Relaxed crystal structures

Sr15Ta15BO45 (C2/m), no spin, relaxed in r2SCAN:
{"group": "C2/m", "cell": {"a": 9.862, "b": 17.037, "c": 12.065, "beta": 105.45}, "sites": [["Sr", "2a", 0, 0, 0], ["Sr", "4g", 0, 0.3344, 0], ["Sr", "4i", 0.2516, 0, 0.6258], ["Sr", "4i", 0.3775, 0, 0.2032], ["Sr", "8j", 0.1018, 0.1659, 0.8024], ["Sr", "8j", 0.1937, 0.326, 0.5961], ["Ta", "2d", 0, 0.5, 0.5], ["Ta", "4h", 0, 0.1429, 0.5], ["Ta", "4i", 0.0867, 0, 0.3271], ["Ta", "4i", 0.3036, 0, 0.9002], ["Ta", "8j", 0.096, 0.331, 0.3012], ["Ta", "8j", 0.1983, 0.1649, 0.1016], ["B", "2c", 0, 0, 0.5], ["O", "2b", 0, 0.5, 0], ["O", "4e", 0.25, 0.25, 0], ["O", "4g", 0, 0.1687, 0], ["O", "4i", 0.1067, 0, 0.7888], ["O", "4i", 0.2932, 0, 0.4115], ["O", "8j", 0.0352, 0.4169, 0.3927], ["O", "8j", 0.0532, 0.2548, 0.4092], ["O", "8j", 0.0695, 0.1131, 0.3646], ["O", "8j", 0.1019, 0.3306, 0.8008], ["O", "8j", 0.1403, 0.4135, 0.1933], ["O", "8j", 0.1503, 0.0777, 0.1912], ["O", "8j", 0.1496, 0.2476, 0.203], ["O", "8j", 0.2004, 0.158, 0.602], ["O", "8j", 0.2485, 0.0842, 0.9973]]}
